Relaxed crystal structures

SrAl3Ge2 (P-6m2), relaxed in r2SCAN:
{"group": "P-6m2", "cell": {"a": 4.126, "c": 9.438}, "sites": [["Sr", "1a", 0, 0, 0], ["Al", "1d", "1/3", "2/3", 0.5], ["Al", "2g", 0, 0, 0.3516], ["Ge", "2h", "1/3", "2/3", 0.2336]]}

SrAl3Ge2 (P-3m1), relaxed in r2SCAN:
{"group": "P-3m1", "cell": {"a": 4.555, "c": 6.992}, "sites": [["Sr", "1a", 0, 0, 0], ["Ge", "2d", "1/3", "2/3", 0.2784], ["Al", "2d", "2/3", "1/3", 0.3498], ["Al", "1b", 0, 0, 0.5]]}

SrAl3Ge2 (P4/nmm), relaxed in r2SCAN:
{"group": "P4/nmm", "origin": 1, "cell": {"a": 4.035, "c": 31.511}, "sites": [["Al", "2c", 0, 0.5, -0.0033], ["Al", "4f", 0, 0, 0.0653], ["Ge", "2c", 0, 0.5, 0.1183], ["Ge", "2c", 0, 0.5, 0.2336], ["Sr", "2c", 0, 0.5, 0.8242], ["Al", "4f", 0, 0, 0.2842], ["Ge", "2c", 0, 0.5, 0.6654], ["Ge", "2c", 0, 0.5, 0.5504], ["Sr", "2c", 0, 0.5, 0.3917], ["Al", "2b", 0, 0, 0.5]]}

SrAl3Ge2 (C2/m), relaxed in r2SCAN:
{"group": "C2/m", "cell": {"a": 16.612, "b": 4.221, "c": 50.008, "beta": 98.88}, "sites": [["Sr", "2a", 0, 0, 0], ["Sr", "4i", 0.4342, 0, 0.0665], ["Sr", "4i", 0.8684, 0, 0.1331], ["Sr", "4i", 0.3027, 0, 0.1996], ["Sr", "4i", 0.7362, 0, 0.2659], ["Sr", "4i", 0.1685, 0, 0.3328], ["Sr", "4i", 0.6098, 0, 0.4067], ["Ge", "4i", 0.3594, 0, 0.004], ["Ge", "4i", 0.7937, 0, 0.0705], ["Ge", "4i", 0.2279, 0, 0.137], ["Ge", "4i", 0.662, 0, 0.2035], ["Ge", "4i", 0.096, 0, 0.2701], ["Ge", "4i", 0.5306, 0, 0.3373], ["Ge", "4i", 0.9653, 0, 0.4021], ["Ge", "4i", 0.0748, 0, 0.0626], ["Ge", "4i", 0.509, 0, 0.1291], ["Ge", "4i", 0.9432, 0, 0.1957], ["Ge", "4i", 0.3776, 0, 0.2623], ["Ge", "4i", 0.8099, 0, 0.3281], ["Ge", "4i", 0.2456, 0, 0.3944], ["Al", "4i", 0.7928, 0, 0.0193], ["Al", "4i", 0.2271, 0, 0.0859], ["Al", "4i", 0.6613, 0, 0.1523], ["Al", "4i", 0.0954, 0, 0.2189], ["Al", "4i", 0.5298, 0, 0.2856], ["Al", "4i", 0.9623, 0, 0.3504], ["Al", "4i", 0.3992, 0, 0.4161], ["Al", "4i", 0.6414, 0, 0.0472], ["Al", "4i", 0.0756, 0, 0.1137], ["Al", "4i", 0.5098, 0, 0.1803], ["Al", "4i", 0.9442, 0, 0.2469], ["Al", "4i", 0.3785, 0, 0.3134], ["Al", "4i", 0.8136, 0, 0.3792], ["Al", "4i", 0.2689, 0, 0.4455], ["Al", "2c", 0, 0, 0.5], ["Al", "4i", 0.376, 0, 0.491], ["Al", "4i", 0.7526, 0, 0.4798], ["Al", "4i", 0.1334, 0, 0.472], ["Al", "4i", 0.5118, 0, 0.4642], ["Al", "4i", 0.8901, 0, 0.4535]]}

SrAl3Ge2 (C2/m), relaxed in r2SCAN:
{"group": "C2/m", "cell": {"a": 16.532, "b": 4.213, "c": 9.063, "beta": 117.29}, "sites": [["Sr", "4i", 0.3606, 0, 0.2329], ["Ge", "4i", 0.7003, 0, 0.1521], ["Ge", "4i", 0.0089, 0, 0.2464], ["Al", "4i", 0.1009, 0, 0.0707], ["Al", "4i", 0.6067, 0, 0.3172], ["Al", "4i", 0.7889, 0, 0.4674]]}

SrAl3Ge2 (P2/m), relaxed in r2SCAN:
{"group": "P2/m", "cell": {"a": 7.389, "b": 4.208, "c": 51.355, "beta": 90.97}, "sites": [["Al", "1a", 0, 0, 0], ["Al", "1d", 0.5, 0, 0], ["Al", "2n", 0.7615, 0.5, 0.0007], ["Al", "2n", 0.0121, 0.5, 0.0422], ["Al", "2m", 0.2573, 0, 0.0355], ["Al", "2n", 0.5046, 0.5, 0.0379], ["Al", "2m", 0.7532, 0, 0.0435], ["Al", "2m", 0.2934, 0, 0.085], ["Al", "2n", 0.7862, 0.5, 0.0824], ["Ge", "2m", 0.6289, 0, 0.0963], ["Ge", "2n", 0.1222, 0.5, 0.0959], ["Sr", "2m", 0.9648, 0, 0.1369], ["Sr", "2n", 0.4654, 0.5, 0.1369], ["Ge", "2m", 0.3026, 0, 0.1764], ["Ge", "2n", 0.802, 0.5, 0.1766], ["Al", "2m", 0.6365, 0, 0.1914], ["Al", "2n", 0.1364, 0.5, 0.1912], ["Al", "2m", 0.308, 0, 0.2275], ["Al", "2n", 0.8076, 0.5, 0.2275], ["Ge", "2m", 0.6419, 0, 0.2423], ["Ge", "2n", 0.142, 0.5, 0.2422], ["Sr", "2m", 0.9792, 0, 0.2821], ["Sr", "2n", 0.4791, 0.5, 0.2821], ["Ge", "2m", 0.3162, 0, 0.3218], ["Ge", "2n", 0.8163, 0.5, 0.3218], ["Al", "2m", 0.6503, 0, 0.3367], ["Al", "2n", 0.1503, 0.5, 0.3367], ["Al", "2m", 0.3218, 0, 0.3727], ["Al", "2n", 0.8218, 0.5, 0.3727], ["Ge", "2m", 0.6559, 0, 0.3876], ["Ge", "2n", 0.1558, 0.5, 0.3876], ["Sr", "2m", 0.993, 0, 0.4274], ["Sr", "2n", 0.493, 0.5, 0.4274], ["Ge", "2m", 0.3302, 0, 0.4671], ["Ge", "2n", 0.8302, 0.5, 0.4671], ["Al", "2m", 0.6643, 0, 0.482], ["Al", "2n", 0.1643, 0.5, 0.482]]}

SrAl3Ge2 (R-3m), relaxed in r2SCAN:
{"group": "R-3m", "cell": {"a": 4.272, "c": 77.199}, "sites": [["Sr", "3a", 0, 0, 0], ["Sr", "6c", 0, 0, 0.0957], ["Al", "3b", 0, 0, 0.5], ["Al", "6c", 0, 0, 0.1775], ["Al", "6c", 0, 0, 0.2733], ["Al", "6c", 0, 0, 0.3692], ["Al", "6c", 0, 0, 0.4656], ["Ge", "6c", 0, 0, 0.2109], ["Ge", "6c", 0, 0, 0.307], ["Ge", "6c", 0, 0, 0.4031]]}

SrAl3Ge2 (R-3m), relaxed in r2SCAN:
{"group": "R-3m", "cell": {"a": 4.279, "c": 75.057}, "sites": [["Sr", "3a", 0, 0, 0], ["Sr", "6c", 0, 0, 0.0989], ["Ge", "6c", 0, 0, 0.3604], ["Ge", "6c", 0, 0, 0.7386], ["Ge", "6c", 0, 0, 0.46], ["Al", "6c", 0, 0, 0.7037], ["Al", "6c", 0, 0, 0.3953], ["Al", "6c", 0, 0, 0.803], ["Al", "6c", 0, 0, 0.157], ["Al", "3b", 0, 0, 0.5]]}

SrAl3Ge2 (P-3m1), relaxed in r2SCAN:
{"group": "P-3m1", "cell": {"a": 4.261, "c": 93.222}, "sites": [["Al", "1a", 0, 0, 0], ["Al", "2d", "2/3", "1/3", 0.0103], ["Al", "2d", "1/3", "2/3", 0.0207], ["Al", "2c", 0, 0, 0.0317], ["Al", "2d", "2/3", "1/3", 0.0409], ["Al", "2d", "1/3", "2/3", 0.0517], ["Al", "2d", "2/3", "1/3", 0.0702], ["Ge", "2d", "1/3", "2/3", 0.0791], ["Sr", "2c", 0, 0, 0.1015], ["Ge", "2d", "2/3", "1/3", 0.1229], ["Al", "2d", "1/3", "2/3", 0.131], ["Al", "2d", "2/3", "1/3", 0.151], ["Ge", "2d", "1/3", "2/3", 0.159], ["Sr", "2c", 0, 0, 0.1809], ["Ge", "2d", "2/3", "1/3", 0.2026], ["Al", "2d", "1/3", "2/3", 0.2107], ["Al", "2d", "2/3", "1/3", 0.2306], ["Ge", "2d", "1/3", "2/3", 0.2387], ["Sr", "2c", 0, 0, 0.2606], ["Ge", "2d", "2/3", "1/3", 0.2824], ["Al", "2d", "1/3", "2/3", 0.2905], ["Al", "2d", "2/3", "1/3", 0.3104], ["Ge", "2d", "1/3", "2/3", 0.3185], ["Sr", "2c", 0, 0, 0.3404], ["Ge", "2d", "2/3", "1/3", 0.3622], ["Al", "2d", "1/3", "2/3", 0.3703], ["Al", "2d", "2/3", "1/3", 0.3902], ["Ge", "2d", "1/3", "2/3", 0.3984], ["Sr", "2c", 0, 0, 0.4202], ["Ge", "2d", "2/3", "1/3", 0.442], ["Al", "2d", "1/3", "2/3", 0.4501], ["Al", "2d", "2/3", "1/3", 0.47], ["Ge", "2d", "1/3", "2/3", 0.4782], ["Sr", "1b", 0, 0, 0.5]]}
